Relaxed structures from a DFT study of the reaction Si-CH3 + HCl → Si-Cl + CH4 of one molecule with one Si-CH3 bond in organosilicate glass (SiCOH) with two methyl groups to three Si (modelled as Si27C18O45H54)

They can include metastable forms, forms that only their symmetry keeps from distorting, and reference structures, such as a clean host or a free molecule. Many lattices were held, and may come from another functional. Learned potentials proposed many of the starting structures, and made any amorphous part.

A cell of the film with the gas or its products, at a minimum along the reaction's path (18 C, 1 Cl, 55 H, 45 O and 27 Si atoms), relaxed in r2SCAN+rVV10:
146
Lattice="12.579 0.0609 0.2249 0.062 11.8359 0.0011 0.2299 -0.0009 12.4264" pbc="T T T"
H 10.75 9.002 0.197
O 1.029 9.802 0.199
C 11.486 2.88 0.264
H 3.044 4.206 0.445
Si 2.519 9.207 0.441
O 8.268 10.944 0.37
O 11.93 0.115 0.497
H 7.287 8.072 0.565
C 6.449 8.773 0.646
Si 4.421 11.697 0.562
H 8.99 5.951 0.807
O 3.499 10.416 0.89
O 3.671 1.215 1.117
Si 2.234 1.967 1.066
H 6.063 6.069 1.238
C 10.95 9.365 1.21
Si 12.355 10.535 1.202
H 11.606 3.002 1.347
C 2.452 3.774 1.256
H 1.478 4.274 1.281
H 5.699 8.338 1.313
Si 7.04 10.389 1.297
O 5.847 11.496 1.295
H 10.633 6.234 1.403
H 5.546 4.393 1.481
H 2.01 7.017 1.474
H 9.864 4.657 1.634
C 9.685 5.736 1.626
H 10.039 9.833 1.584
H 4.416 5.721 1.776
C 2.499 7.947 1.785
H 11.19 8.506 1.846
C 5.459 5.413 1.871
H 3.509 7.704 2.128
O 1.268 1.433 2.245
H 2.96 3.978 2.202
O 0.227 10.845 2.511
H 9.044 1.888 2.571
H 1.954 8.344 2.65
O 7.653 10.274 2.791
Si 0.466 0.434 3.214
Si 8.984 6.257 3.242
O 8.5 7.805 3.177
C 8.868 1.685 3.634
O 7.696 5.314 3.596
Si 6.064 5.436 3.604
H 8.497 0.659 3.709
O 11.667 1.233 3.841
Si 8.196 9.233 3.909
H 8.079 2.367 3.969
H 2.847 5.36 3.972
H 10.516 10.018 3.977
H 1.095 5.336 4.271
O 5.445 4.18 4.425
O 10.088 6.085 4.438
O 5.647 6.805 4.407
O 1.389 0.148 4.511
Si 10.417 1.961 4.572
O 10.738 3.56 4.68
C 2.078 5.395 4.749
C 9.725 9.847 4.715
O 6.974 9.018 4.976
H 2.159 6.369 5.242
O 2.027 2.582 5.299
H 9.574 10.77 5.279
H 5.027 1.344 5.363
H 10.083 9.078 5.409
Si 10.347 4.899 5.51
Si 6.355 7.659 5.595
H 6.725 1.713 5.698
Si 1.636 1.095 5.796
C 5.698 1.891 6.033
Si 5.335 3.685 5.984
Si 2.312 4.047 5.977
O 10.34 1.401 6.11
O 7.589 6.815 6.219
O 9.024 4.647 6.414
O 3.838 4.038 6.549
O 11.585 5.298 6.484
H 7.305 10.981 6.533
O 2.801 0.492 6.728
O 0.285 1.103 6.661
O 5.294 7.964 6.765
O 6.397 4.541 6.878
H 5.597 1.468 7.035
Si 7.745 5.424 7.065
H 12.566 7.966 7.052
H 11.529 9.398 7.069
O 1.259 4.217 7.222
Si 11.381 1.554 7.344
H 8.496 9.961 7.339
O 4.016 10.118 7.398
C 7.936 10.899 7.423
H 8.651 11.723 7.418
H 8.299 2.405 7.453
C 11.994 8.634 7.702
Si 12.25 4.496 7.754
O 11.448 3.076 7.881
O 1.463 10.445 7.949
Si 2.893 11.178 7.863
Si 4.814 8.858 8.016
H 11.192 8.05 8.165
O 10.899 0.514 8.479
C 8.24 2.402 8.54
Si 0.457 9.431 8.722
C 7.979 5.881 8.832
H 8.416 1.395 8.906
H 7.253 2.732 8.863
H 9.013 3.055 8.946
H 8.82 6.575 8.932
O 6.061 9.409 8.897
Si 6.882 10.829 8.915
O 5.775 0.239 8.989
H 4.277 2.911 9.008
O 3.854 7.971 8.953
H 7.083 6.408 9.181
C 12.028 5.379 9.345
O 3.251 11.809 9.306
H 12.531 6.347 9.375
H 8.149 5.027 9.49
H 2.386 5.411 9.591
H 10.963 5.526 9.552
O 1.317 8.392 9.63
Si 4.523 0.664 9.949
O 12.067 10.383 9.916
C 4.34 2.489 10.018
Si 11.417 11.86 9.952
H 12.44 4.759 10.147
Si 2.747 7.785 10.128
O 7.753 10.861 10.292
O 12.403 1.118 10.529
H 3.415 2.752 10.54
H 5.184 2.957 10.534
C 2.612 5.989 10.492
H 3.572 5.631 10.882
O 10.118 11.809 10.906
H 1.842 5.778 11.241
O 3.254 8.598 11.445
Si 8.596 11.689 11.379
O 4.857 11.817 11.395
Cl 7.808 1.744 11.692
Si 12.676 1.422 12.108
O 1.704 1.587 12.088
H 6.229 8.886 12.079
H 12.028 3.811 12.208
H 10.649 2.735 12.483

A cell of the film after the reaction, with the volatile product taken out (17 C, 1 Cl, 51 H, 45 O and 27 Si atoms), relaxed in r2SCAN+rVV10:
141
Lattice="12.579 0.0609 0.2249 0.062 11.8359 0.0011 0.2299 -0.0009 12.4264" pbc="T T T"
C 11.434 2.841 0.24
O 0.975 9.72 0.238
H 7.341 8.206 0.438
O 8.19 11.182 0.417
O 11.953 0.1 0.546
H 2.912 4.253 0.517
C 6.488 8.887 0.529
Si 2.504 9.226 0.469
Si 4.378 11.757 0.607
H 9.012 5.923 0.791
O 3.406 10.504 0.89
Si 2.186 1.989 1.125
H 5.726 8.398 1.144
O 3.648 1.287 1.155
C 10.871 9.4 1.208
Si 12.329 10.505 1.238
H 11.538 2.975 1.323
C 2.353 3.799 1.341
H 5.999 6.162 1.267
Si 7.011 10.472 1.307
H 1.369 4.275 1.4
H 5.529 4.463 1.438
H 10.649 6.178 1.416
O 5.772 11.523 1.392
H 2.121 7.034 1.546
H 9.852 4.613 1.629
C 9.69 5.694 1.621
H 9.973 9.917 1.551
H 4.367 5.744 1.805
C 2.571 7.991 1.834
H 11.038 8.526 1.844
C 5.418 5.462 1.875
H 3.595 7.801 2.167
O 1.245 1.39 2.294
H 2.886 4.005 2.273
O 0.214 10.795 2.55
H 9.022 1.871 2.604
H 2.019 8.377 2.698
O 7.615 10.239 2.793
O 8.503 7.777 3.146
Si 8.97 6.223 3.225
Si 0.438 0.387 3.256
O 7.673 5.29 3.57
Si 6.043 5.427 3.601
C 8.845 1.698 3.673
H 8.446 0.685 3.774
O 11.626 1.165 3.875
Si 8.21 9.2 3.893
H 10.527 10.035 3.927
H 8.079 2.41 3.998
H 2.805 5.378 3.977
H 1.052 5.362 4.273
O 5.412 4.158 4.393
O 10.052 6.05 4.442
O 5.663 6.783 4.44
O 1.341 0.113 4.572
Si 10.407 1.948 4.6
O 10.787 3.538 4.667
C 9.745 9.842 4.666
C 2.035 5.4 4.753
O 7.063 8.945 5.033
H 4.964 1.272 5.22
H 9.574 10.76 5.234
O 1.915 2.576 5.294
H 2.125 6.364 5.267
H 10.122 9.082 5.36
Si 10.323 4.854 5.5
H 6.649 1.63 5.63
Si 6.381 7.609 5.642
Si 1.578 1.09 5.838
C 5.609 1.801 5.927
Si 5.277 3.602 5.929
Si 2.253 4.034 5.964
O 10.311 1.43 6.152
O 8.978 4.515 6.343
O 7.537 6.702 6.328
O 3.79 3.982 6.505
O 11.513 5.292 6.516
H 7.404 11.06 6.541
O 0.241 1.08 6.729
O 2.78 0.553 6.765
O 5.287 7.981 6.761
H 5.468 1.357 6.915
O 6.365 4.378 6.861
H 11.717 9.341 6.924
H 12.738 7.902 7.014
Si 7.714 5.253 7.067
O 1.219 4.229 7.22
Si 11.339 1.569 7.397
O 4.095 10.203 7.371
H 8.809 10.434 7.418
H 8.388 0.33 7.452
C 8 11.171 7.453
C 12.127 8.59 7.608
Si 12.215 4.509 7.779
O 11.418 3.09 7.936
O 1.538 10.432 7.942
Si 2.939 11.214 7.872
H 11.29 8.022 8.024
Si 4.87 8.929 7.993
O 10.824 0.557 8.546
Si 0.516 9.407 8.673
O 6.164 9.464 8.809
C 8.024 5.486 8.863
Si 6.938 10.902 8.914
O 5.813 0.289 9.048
H 4.261 2.931 9.02
H 8.809 6.231 9.028
O 3.913 8.099 8.982
H 8.328 4.547 9.337
O 3.294 11.817 9.33
C 12.051 5.41 9.367
H 7.116 5.844 9.361
H 12.555 6.379 9.365
H 2.495 5.462 9.545
H 10.998 5.559 9.626
O 1.354 8.393 9.628
O 12.074 10.346 9.816
Si 4.545 0.702 9.987
C 4.324 2.522 10.035
Si 11.428 11.815 9.959
Si 2.8 7.833 10.135
H 12.505 4.799 10.153
O 7.792 10.833 10.305
H 5.157 3.011 10.55
C 2.714 6.026 10.458
O 12.438 1.041 10.551
H 3.391 2.773 10.55
H 3.678 5.673 10.842
O 10.185 11.68 10.978
H 1.946 5.787 11.201
Cl 7.961 1.845 11.267
Si 8.63 11.723 11.347
O 4.818 0.046 11.447
O 3.261 8.629 11.477
H 6.3 9.048 11.956
Si 12.667 1.396 12.126
O 1.681 1.615 12.132
H 11.967 3.772 12.18
H 10.604 2.676 12.446
H 10.92 9.054 12.61

A cell of the film after the reaction, with the volatile product taken out (17 C, 1 Cl, 51 H, 45 O and 27 Si atoms), relaxed in r2SCAN+rVV10:
141
Lattice="12.579 0.0609 0.2249 0.062 11.8359 0.0011 0.2299 -0.0009 12.4264" pbc="T T T"
C 11.436 2.829 0.254
O 0.965 9.683 0.259
H 7.349 8.208 0.42
O 8.184 11.186 0.41
O 11.971 0.086 0.528
H 2.895 4.265 0.523
C 6.492 8.884 0.518
Si 2.509 9.228 0.474
Si 4.377 11.765 0.598
H 9.02 5.914 0.795
O 3.382 10.531 0.882
O 3.661 1.306 1.138
Si 2.19 1.992 1.117
H 5.736 8.386 1.133
C 10.853 9.407 1.204
Si 12.323 10.495 1.238
H 11.554 2.964 1.336
C 2.339 3.802 1.343
H 5.996 6.147 1.264
Si 7.008 10.469 1.299
H 1.349 4.268 1.401
H 5.524 4.449 1.441
H 10.654 6.179 1.425
O 5.765 11.514 1.388
H 9.961 9.937 1.543
H 9.865 4.609 1.637
C 9.696 5.69 1.627
H 2.166 7.037 1.558
H 4.365 5.734 1.806
C 2.614 7.996 1.839
H 11.006 8.533 1.844
C 5.416 5.45 1.875
H 3.645 7.814 2.152
O 1.26 1.372 2.283
H 2.866 4.01 2.278
H 9.011 1.869 2.606
O 0.197 10.795 2.55
H 2.074 8.378 2.713
O 7.615 10.236 2.785
O 8.497 7.772 3.14
Si 0.434 0.388 3.248
Si 8.968 6.22 3.227
O 7.672 5.285 3.571
Si 6.042 5.42 3.601
C 8.841 1.7 3.676
H 8.442 0.688 3.784
O 11.628 1.187 3.855
Si 8.206 9.196 3.887
H 10.528 10.02 3.927
H 8.077 2.413 4.004
H 2.805 5.386 3.978
H 1.049 5.354 4.255
O 5.41 4.154 4.396
O 10.043 6.055 4.45
O 5.663 6.777 4.44
O 1.325 0.111 4.571
Si 10.407 1.953 4.595
O 10.78 3.544 4.677
C 2.027 5.4 4.746
C 9.741 9.835 4.663
O 7.058 8.942 5.026
H 4.981 1.271 5.226
H 9.573 10.756 5.226
O 1.911 2.575 5.282
H 2.102 6.363 5.263
H 10.11 9.075 5.362
Si 10.311 4.858 5.51
Si 6.376 7.608 5.64
H 6.659 1.643 5.657
Si 1.575 1.092 5.832
C 5.613 1.806 5.941
Si 5.27 3.604 5.934
Si 2.244 4.032 5.956
O 10.319 1.419 6.142
O 8.964 4.517 6.348
O 7.531 6.709 6.338
O 3.78 3.981 6.502
O 11.497 5.3 6.529
H 7.414 11.043 6.533
O 0.246 1.088 6.736
O 2.781 0.553 6.752
H 0.166 7.848 6.794
O 5.277 7.985 6.753
H 5.464 1.362 6.927
O 6.349 4.391 6.867
H 11.712 9.34 6.933
Si 7.703 5.258 7.074
O 1.208 4.223 7.21
H 8.387 0.33 7.436
Si 11.338 1.565 7.394
O 4.098 10.21 7.372
H 8.822 10.438 7.42
C 8.007 11.168 7.445
C 12.132 8.592 7.615
Si 12.206 4.506 7.781
O 11.405 3.088 7.931
O 1.543 10.438 7.945
Si 2.943 11.223 7.868
H 11.301 8.017 8.036
Si 4.871 8.932 7.989
O 10.826 0.55 8.54
Si 0.522 9.413 8.677
O 6.172 9.463 8.798
C 8.012 5.482 8.872
Si 6.944 10.901 8.906
O 5.819 0.289 9.041
H 4.278 2.946 9.026
H 8.789 6.234 9.043
O 3.918 8.106 8.984
H 8.33 4.543 9.338
O 3.298 11.838 9.32
C 12.06 5.393 9.378
H 7.102 5.824 9.374
H 12.564 6.362 9.379
H 2.507 5.467 9.555
O 1.36 8.397 9.63
H 11.011 5.539 9.652
O 12.083 10.353 9.823
Si 4.555 0.709 9.981
C 4.353 2.532 10.038
Si 11.429 11.819 9.957
Si 2.807 7.841 10.137
H 12.525 4.774 10.153
O 7.797 10.829 10.297
O 12.431 1.056 10.544
H 5.201 3.009 10.54
C 2.724 6.034 10.466
H 3.433 2.793 10.571
H 3.688 5.686 10.853
O 10.186 11.681 10.976
H 1.954 5.797 11.208
Cl 7.961 1.844 11.252
Si 8.63 11.723 11.339
O 4.824 0.045 11.438
O 3.266 8.641 11.478
H 6.299 9.046 11.948
Si 12.673 1.394 12.122
O 1.687 1.619 12.122
H 11.952 3.763 12.189
H 10.604 2.655 12.476
H 10.902 9.06 12.607

A cell of the film after the gas was taken out (18 C, 54 H, 45 O and 27 Si atoms), relaxed in r2SCAN+rVV10:
144
Lattice="12.579 0.0609 0.2249 0.062 11.8359 0.0011 0.2299 -0.0009 12.4264" pbc="T T T"
H 10.349 2.246 0.24
H 7.514 8.284 0.157
C 11.378 2.62 0.255
C 6.61 8.896 0.259
O 0.947 9.35 0.34
O 8.117 11.327 0.264
O 12.318 11.754 0.262
Si 2.558 9.165 0.395
Si 4.328 11.778 0.442
H 2.911 4.324 0.463
O 3.221 10.626 0.64
H 9.051 5.853 0.706
H 5.875 8.322 0.831
O 3.67 1.34 1.003
Si 2.203 2.04 0.984
H 6.074 6.123 1.149
C 10.781 9.502 1.069
Si 12.373 10.397 1.134
Si 7.005 10.483 1.108
H 11.635 2.843 1.296
C 2.364 3.84 1.277
H 5.619 4.42 1.331
H 10.67 6.234 1.315
H 9.95 10.154 1.343
O 5.673 11.415 1.254
H 1.377 4.308 1.358
C 9.745 5.694 1.539
H 9.98 4.626 1.582
H 2.547 7.049 1.643
H 4.437 5.694 1.663
H 10.786 8.636 1.736
C 5.489 5.423 1.754
C 2.96 8.051 1.803
H 4.03 7.957 2.003
O 1.246 1.379 2.108
H 2.904 4.016 2.211
O 0.185 10.809 2.433
H 9.017 1.959 2.494
O 7.599 10.224 2.598
H 2.495 8.458 2.709
O 8.509 7.776 3.021
Si 0.441 0.407 3.105
Si 9.001 6.233 3.13
O 7.713 5.287 3.482
Si 6.082 5.418 3.492
H 8.476 0.708 3.613
C 8.855 1.733 3.554
O 11.643 1.216 3.728
Si 8.191 9.217 3.725
H 10.496 10.089 3.767
H 8.079 2.414 3.918
H 2.849 5.43 3.914
H 1.09 5.389 4.174
O 5.447 4.157 4.294
O 5.676 6.779 4.31
O 1.356 0.151 4.417
O 10.077 6.084 4.355
Si 10.421 1.975 4.476
C 9.713 9.888 4.503
O 10.789 3.567 4.568
C 2.063 5.43 4.673
O 7.037 8.969 4.863
H 9.526 10.806 5.065
H 5.012 1.292 5.156
O 1.947 2.597 5.179
H 2.131 6.386 5.204
H 10.099 9.139 5.204
Si 10.347 4.884 5.41
Si 6.384 7.632 5.499
H 6.695 1.658 5.569
Si 1.594 1.106 5.699
Si 5.311 3.627 5.84
C 5.654 1.829 5.861
Si 2.279 4.048 5.867
O 10.328 1.431 6.018
O 7.561 6.747 6.183
O 9.008 4.564 6.27
O 3.818 3.998 6.406
O 11.551 5.305 6.417
H 7.375 11.044 6.387
O 2.788 0.545 6.623
O 0.256 1.089 6.589
O 5.298 7.987 6.633
O 6.391 4.429 6.761
H 5.512 1.391 6.851
H 12.71 7.907 6.943
H 11.68 9.34 6.852
Si 7.733 5.318 6.958
O 1.244 4.222 7.125
O 4.089 10.193 7.238
H 8.777 10.376 7.239
H 8.413 0.281 7.274
Si 11.354 1.568 7.267
C 7.991 11.137 7.287
C 12.106 8.599 7.538
Si 12.238 4.505 7.677
Si 2.939 11.21 7.735
O 11.43 3.089 7.808
O 1.531 10.442 7.818
Si 4.873 8.929 7.87
H 11.278 8.032 7.975
O 10.834 0.558 8.414
Si 0.513 9.432 8.579
O 6.163 9.468 8.69
H 4.151 2.9 8.801
C 8.021 5.609 8.751
Si 6.963 10.896 8.778
O 5.84 0.295 8.905
H 8.822 6.341 8.899
O 3.917 8.103 8.864
H 7.116 6.008 9.221
O 3.309 11.813 9.19
H 8.298 4.684 9.269
C 12.058 5.386 9.275
H 12.567 6.353 9.291
H 2.48 5.469 9.393
H 11.002 5.539 9.516
O 1.366 8.427 9.532
O 12.088 10.386 9.727
Si 4.56 0.717 9.822
C 4.328 2.538 9.82
H 7.961 2.078 9.947
Si 11.428 11.853 9.851
Si 2.804 7.833 10.019
H 12.495 4.764 10.064
O 7.845 10.848 10.143
H 5.202 3.065 10.216
C 2.704 6.02 10.312
O 12.449 1.105 10.394
H 3.452 2.805 10.418
H 3.669 5.66 10.687
O 10.194 11.761 10.881
C 7.971 1.766 10.998
H 1.938 5.776 11.055
Si 8.601 11.854 11.174
O 4.848 0.107 11.3
H 6.96 1.887 11.398
O 3.278 8.59 11.381
H 8.63 2.448 11.545
H 6.434 9.07 11.683
Si 12.743 1.346 11.981
O 1.72 1.74 11.961
H 11.637 3.554 12.113
H 10.837 9.15 12.472

A cell of the film with the gas or its products, at a minimum along the reaction's path (18 C, 1 Cl, 55 H, 45 O and 27 Si atoms), relaxed in r2SCAN+rVV10:
146
Lattice="12.0142 -0.9735 0.2358 -0.9962 12.2226 0.3549 0.2379 0.334 12.0871" pbc="T T T"
O 0.532 6.159 0.326
H 6.222 2.977 0.472
H 3.642 1.7 0.574
Si 2.017 5.56 0.56
H 7.918 2.701 0.903
O 4.118 8.794 0.928
Si 11.206 5.472 1.433
H 10 9.718 1.38
H 9.274 11.314 1.612
O 7.906 6.027 1.74
H -0.405 8.758 1.981
O 2.3 5.423 2.141
C 9.778 10.492 2.123
O 10.759 4.103 2.194
H 11.43 1.048 2.361
O 5.757 7.364 2.412
C -0.573 7.779 2.439
Si 4.623 8.515 2.425
H 9.702 1.35 2.536
H 10.724 10.879 2.51
Si 7.265 7.008 2.842
H 1.56 9.788 2.908
C 10.667 1.427 3.047
O 8.13 8.358 2.99
O 5.201 9.89 3.047
H 0.268 7.56 3.105
H 7.333 3.673 3.346
H 10.549 6.875 3.307
H 3.397 2.816 3.365
O 3.408 8.001 3.357
H 0.684 11.247 3.401
Si 11.018 3.171 3.51
Si 8.747 9.783 3.472
H 7.631 1.95 3.652
Si 2.061 4.879 3.654
C 1.477 10.551 3.686
H 2.421 11.107 3.703
O 0.546 4.317 3.767
H 5.778 0.328 3.919
H 10.638 0.776 3.927
O 7.514 10.762 3.913
H 4.341 4.184 3.978
H 1.123 2.055 4.07
C 7.372 2.904 4.123
C 3.378 3.663 4.057
O 7.263 6.19 4.228
Si 5.985 10.422 4.376
H 0.656 0.399 4.482
H 6.37 2.799 4.552
C 6.096 -0.352 4.715
O 10.054 3.655 4.724
O 2.191 6.132 4.694
H 2.298 0.955 4.824
C 1.249 1.262 4.804
O 9.658 9.523 4.793
Si 3.065 7.473 4.851
H 3.28 3.285 5.078
Si 1.145 9.778 5.327
H 6.708 0.213 5.424
Si 8.611 3.347 5.415
O -0.311 9.053 5.376
O 6.061 9.205 5.468
O 2.243 8.615 5.633
H 4.204 11.53 5.603
Si 7.925 6.225 5.706
O 9.322 7.03 5.659
O 4.416 7.174 5.7
Si 10.143 8.408 5.856
O 8.167 4.715 6.2
Si 5.62 7.986 6.43
H 7.948 11.236 6.419
Si 0.634 1.738 6.468
O 8.705 2.17 6.519
O 1.24 10.881 6.503
O 11.059 1.057 6.606
O 6.87 6.979 6.674
H 4.56 4.948 6.898
H 5.876 3.784 7.023
O 1.38 3.065 7.064
Si 9.58 1.026 7.284
H 1.224 6.177 7.274
O 9.929 8.995 7.339
O 0.879 0.492 7.495
C 4.978 4.157 7.524
C 7.847 11.581 7.453
H 4.252 3.338 7.57
H 6.793 11.55 7.74
H 2.859 5.819 7.832
O 5.176 8.502 7.894
H 3.897 0.351 7.971
Si 0.828 11.395 7.998
C 1.802 5.733 8.091
H 8.398 10.871 8.075
H 11.1 6.337 8.268
Si 1.24 4.008 8.392
O -0.032 10.235 8.749
Si 10.487 8.633 8.837
O 9.689 1.408 8.863
C 2.364 11.807 8.894
H 1.621 6.332 8.993
H 9.505 6.395 9.02
H 3.03 10.944 9.003
Cl 6.294 1.101 9.05
H 6.736 2.328 9.104
O 11.696 3.111 9.071
C 10.518 6.811 9.067
Si 5.434 4.729 9.219
O 5.474 6.338 9.371
Si 5.585 7.941 9.371
O 6.91 4.084 9.549
O 2.084 3.273 9.582
O 7.094 8.391 9.71
Si 10.442 2.453 9.855
O 9.513 9.408 9.882
H 2.157 12.224 9.882
H 10.958 6.508 10.023
O 9.415 3.659 10.217
O 4.44 4.169 10.371
O 4.569 8.603 10.436
H 1.499 9.13 10.558
H 7.245 11.414 10.557
Si 8.14 9.141 10.706
Si 7.973 4.092 10.794
Si 3.064 3.467 10.86
H 4.088 1.247 11.093
H 11.609 0.729 11.16
O 8.029 5.636 11.289
C 10.985 1.598 11.392
H 2.24 10.497 11.404
C 7.454 10.706 11.366
C 2.032 9.425 11.466
C 3.406 1.861 11.688
Si 3.589 8.491 11.722
H 7.34 1.947 11.844
H 2.483 1.296 11.861
O 2.349 4.454 11.94
O 8.509 8.132 11.937
H 6.523 10.526 11.915
H 10.118 1.254 11.966
H 11.561 2.282 12.025
O 3.33 6.907 11.999
H 8.168 11.179 12.045
C 7.432 2.99 12.168
Si 8.76 6.596 12.346
H 1.361 9.264 12.316
O 10.33 6.233 12.418

A cell of the film with the gas or its products, at a minimum along the reaction's path (18 C, 1 Cl, 55 H, 45 O and 27 Si atoms), relaxed in r2SCAN+rVV10:
146
Lattice="12.0142 -0.9735 0.2358 -0.9962 12.2226 0.3549 0.2379 0.334 12.0871" pbc="T T T"
O 10.115 5.793 0.54
Si 8.532 6.107 0.533
H 1.123 8.855 0.509
O 0.556 6.045 0.551
H 3.456 1.569 0.738
H 5.204 4.769 0.725
H 7.764 2.111 0.789
Si 2.052 5.475 0.79
O 4.163 8.799 1.138
H 10.017 9.776 1.649
H 4.567 3.434 1.726
C 5.268 4.27 1.693
Si 11.234 5.404 1.652
H 6.282 3.906 1.841
H 9.225 11.346 1.847
O 8.016 6.023 2.064
H -0.416 8.725 2.135
O 2.288 5.24 2.365
C 9.76 10.554 2.376
O 10.771 4.073 2.465
H 5.015 4.983 2.475
H 11.319 1.027 2.642
O 5.839 7.401 2.615
C -0.523 7.748 2.616
Si 4.661 8.505 2.637
H 9.604 1.376 2.847
H 10.689 10.985 2.759
Si 7.326 7.028 3.109
H 1.611 9.784 3.132
H 0.364 7.569 3.233
C 10.579 1.422 3.344
O 8.184 8.382 3.256
O 5.185 9.89 3.285
H 10.637 6.827 3.535
O 3.441 7.932 3.528
H 0.674 11.212 3.603
Si 8.754 9.825 3.734
H 3.377 2.702 3.753
Si 10.993 3.155 3.795
H 7.274 3.673 3.77
Si 2.048 4.787 3.908
C 1.491 10.551 3.903
H 2.413 11.141 3.924
H 7.629 1.955 4.04
O 0.526 4.251 4.046
H 5.761 0.34 4.136
H 10.547 0.765 4.218
O 7.493 10.77 4.176
H 1.034 1.94 4.267
C 3.313 3.562 4.425
H 4.292 4.053 4.438
C 7.364 2.895 4.534
O 7.262 6.23 4.507
Si 5.96 10.426 4.618
H 0.572 0.295 4.733
C 6.053 -0.348 4.936
O 2.192 6.098 4.87
H 2.233 0.85 4.993
C 1.186 1.159 5.011
H 6.384 2.766 5.003
O 10.055 3.682 5.009
Si 3.079 7.427 5.027
O 9.681 9.59 5.048
H 3.1 3.208 5.436
Si 1.166 9.758 5.537
O -0.304 9.064 5.582
H 6.642 0.211 5.667
O 6.023 9.221 5.72
Si 8.641 3.384 5.766
O 2.253 8.577 5.796
H 4.144 11.529 5.792
O 4.427 7.145 5.885
O 9.313 7.099 5.915
Si 7.932 6.268 5.983
Si 10.163 8.457 6.095
O 8.213 4.779 6.503
Si 0.657 1.677 6.691
Si 5.588 7.977 6.654
O 1.285 10.82 6.75
H 7.727 11.323 6.767
O 11.066 0.92 6.91
O 8.807 2.243 6.898
O 6.866 7.02 6.941
O 1.379 3.054 7.19
H 1.189 6.195 7.411
Si 9.609 1.026 7.62
Cl 4.98 4.085 7.565
O 9.989 9.052 7.581
O 1.03 0.496 7.753
H 2.873 5.801 7.777
C 7.718 11.654 7.81
O 5.098 8.471 8.115
H 4.06 0.207 8.218
C 1.851 5.74 8.156
Si 0.912 11.357 8.246
H 6.68 11.713 8.153
H 8.234 10.882 8.388
Si 1.298 4.023 8.501
H 11.177 6.348 8.456
O -0.005 10.254 9.024
H 1.781 6.338 9.074
Si 10.524 8.632 9.071
C 2.488 11.678 9.128
O 9.783 1.373 9.203
O 11.765 3.128 9.22
H 9.569 6.375 9.177
H 3.098 10.773 9.21
C 10.577 6.804 9.251
Si 5.52 4.695 9.434
O 5.374 6.288 9.568
Si 5.531 7.896 9.575
O 2.158 3.304 9.689
O 7.028 4.189 9.653
O 7.057 8.305 9.895
Si 10.559 2.5 10.091
O 9.495 9.326 10.121
H 2.307 12.073 10.129
H 11 6.487 10.21
O 9.528 3.719 10.393
O 4.556 4.004 10.521
O 4.54 8.549 10.665
H 1.48 9.047 10.837
H 7.186 11.252 10.825
Si 8.022 3.952 10.923
Si 8.118 9.003 10.919
Si 3.111 3.415 10.988
H 4.08 1.17 11.266
H 11.804 0.877 11.446
H 7.643 1.581 11.37
C 7.437 10.552 11.629
C 11.162 1.74 11.656
O 7.985 5.352 11.746
C 2.017 9.36 11.738
H 2.199 10.435 11.667
H 2.4 1.218 11.833
C 3.341 1.776 11.797
C 7.46 2.508 11.925
Si 3.594 8.455 11.979
H 6.392 2.565 12.148
O 2.45 4.43 12.069
O 8.469 7.93 12.091
H 11.735 2.465 12.245
H 6.534 10.366 12.22
H 10.321 1.396 12.267
O 3.358 6.882 12.316
H 8.178 11.039 12.268
